Relaxed structures: P63/mmc Mg(0001) on Pm-3m FeCo(110)

8 cells of Mg(0001) on 6 of FeCo(110), with [1-100] along [001]; the film is strained by +3.9% and −4.5% in the plane and +0.0% along its normal. The learned potential PET-MAD placed the film on the substrate, for up to three pairs of terminations. DFT then relaxed up to 6 Å on each side of the interface, with the rest of the substrate held and the rest of the film rigid, and the same atoms of each slab alone.

The interface (Co36Fe36Mg40), relaxed in r2SCAN+rVV10:
112
Lattice="5.6559 0 0 0 11.9979 0 0 0 35.84" pbc="T T F"
Co 1.414 0 6.583
Co 4.242 0 6.583
Fe 0 2 6.583
Fe 2.828 2 6.583
Co 1.414 3.999 6.583
Co 4.242 3.999 6.583
Fe 0 5.999 6.583
Fe 2.828 5.999 6.583
Co 1.414 7.999 6.583
Co 4.242 7.999 6.583
Fe 0 9.998 6.583
Fe 2.828 9.998 6.583
Fe 0 0 8.583
Fe 2.828 0 8.583
Co 1.414 2 8.583
Co 4.242 2 8.583
Fe 0 3.999 8.583
Fe 2.828 3.999 8.583
Co 1.414 5.999 8.583
Co 4.242 5.999 8.583
Fe 0 7.999 8.583
Fe 2.828 7.999 8.583
Co 1.414 9.998 8.583
Co 4.242 9.998 8.583
Co 1.414 0 10.582
Co 4.242 0 10.582
Fe 0 2 10.582
Fe 2.828 2 10.582
Co 1.414 3.999 10.582
Co 4.242 3.999 10.582
Fe 0 5.999 10.582
Fe 2.828 5.999 10.582
Co 1.414 7.999 10.582
Co 4.242 7.999 10.582
Fe 0 9.998 10.582
Fe 2.828 9.998 10.582
Fe 5.654 -0.001 12.584
Co 1.414 1.998 12.579
Co 4.242 1.999 12.57
Fe 0 3.999 12.583
Fe 2.829 3.999 12.583
Co 1.414 5.998 12.572
Co 4.242 5.999 12.579
Fe 0.003 7.998 12.585
Fe 2.825 7.998 12.585
Co 1.414 9.998 12.577
Co 4.242 9.997 12.578
Fe 2.83 11.997 12.585
Co 4.242 0.002 14.589
Fe 2.844 1.998 14.582
Fe 5.64 2 14.577
Co 1.415 4.004 14.578
Co 4.243 3.994 14.579
Fe 0.015 5.999 14.583
Fe 2.815 5.998 14.579
Co 1.414 7.996 14.59
Co 4.243 8.001 14.576
Fe 0 9.997 14.587
Fe 2.826 9.999 14.586
Co 1.415 11.996 14.575
Co 1.406 2.025 16.415
Co 4.236 5.967 16.422
Co 4.25 1.977 16.544
Co 1.422 6.027 16.543
Co 1.411 9.946 16.493
Co 4.236 10.053 16.486
Fe 0.055 -0.001 16.616
Fe 2.778 0.011 16.631
Fe 0.008 4.008 16.619
Fe 2.825 3.991 16.621
Fe 2.886 8.001 16.619
Fe 5.603 7.992 16.632
Mg 4.277 0.277 18.93
Mg 1.474 1.772 18.904
Mg 4.28 3.287 18.931
Mg 1.451 4.774 18.935
Mg 4.293 6.291 18.908
Mg 1.446 7.781 18.931
Mg 4.313 9.267 18.923
Mg 1.484 10.79 18.923
Mg 2.521 0.286 21.492
Mg 5.352 1.785 21.49
Mg 2.518 3.28 21.489
Mg 5.344 4.785 21.489
Mg 2.522 6.281 21.492
Mg 5.348 7.78 21.494
Mg 2.526 9.284 21.489
Mg 5.354 10.78 21.489
Mg 4.302 0.283 24.063
Mg 1.474 1.783 24.063
Mg 4.302 3.283 24.063
Mg 1.474 4.782 24.063
Mg 4.302 6.282 24.063
Mg 1.474 7.782 24.063
Mg 4.302 9.282 24.063
Mg 1.474 10.781 24.063
Mg 2.521 0.279 26.655
Mg 5.349 1.778 26.655
Mg 2.521 3.278 26.655
Mg 5.349 4.778 26.655
Mg 2.521 6.278 26.655
Mg 5.349 7.777 26.655
Mg 2.521 9.277 26.655
Mg 5.349 10.777 26.655
Mg 4.302 0.284 29.269
Mg 1.474 1.784 29.269
Mg 4.302 3.284 29.269
Mg 1.474 4.783 29.269
Mg 4.302 6.283 29.269
Mg 1.474 7.783 29.269
Mg 4.302 9.283 29.269
Mg 1.474 10.782 29.269

The strained slab of P63/mmc Mg(0001) alone (Mg40), relaxed in r2SCAN+rVV10:
40
Lattice="5.6559 0 0 0 11.9979 0 0 0 24" pbc="T T F"
Mg 4.308 0.291 6.795
Mg 1.482 1.791 6.794
Mg 4.312 3.291 6.795
Mg 1.481 4.79 6.797
Mg 4.307 6.292 6.799
Mg 1.477 7.789 6.801
Mg 4.306 9.288 6.805
Mg 1.479 10.79 6.795
Mg 2.536 0.283 9.41
Mg 5.367 1.784 9.41
Mg 2.539 3.281 9.41
Mg 5.365 4.783 9.411
Mg 2.537 6.283 9.412
Mg 5.365 7.781 9.415
Mg 2.536 9.281 9.413
Mg 5.364 10.781 9.409
Mg 4.312 0.285 11.999
Mg 1.484 1.785 11.999
Mg 4.312 3.285 11.999
Mg 1.484 4.784 11.999
Mg 4.312 6.284 11.999
Mg 1.484 7.784 11.999
Mg 4.312 9.284 11.999
Mg 1.484 10.783 11.999
Mg 2.53 0.281 14.592
Mg 5.358 1.78 14.592
Mg 2.53 3.28 14.592
Mg 5.358 4.78 14.592
Mg 2.53 6.279 14.592
Mg 5.358 7.779 14.592
Mg 2.53 9.279 14.592
Mg 5.358 10.779 14.592
Mg 4.311 0.286 17.206
Mg 1.483 1.786 17.206
Mg 4.311 3.285 17.206
Mg 1.483 4.785 17.206
Mg 4.311 6.285 17.206
Mg 1.483 7.785 17.206
Mg 4.311 9.284 17.206
Mg 1.483 10.784 17.206
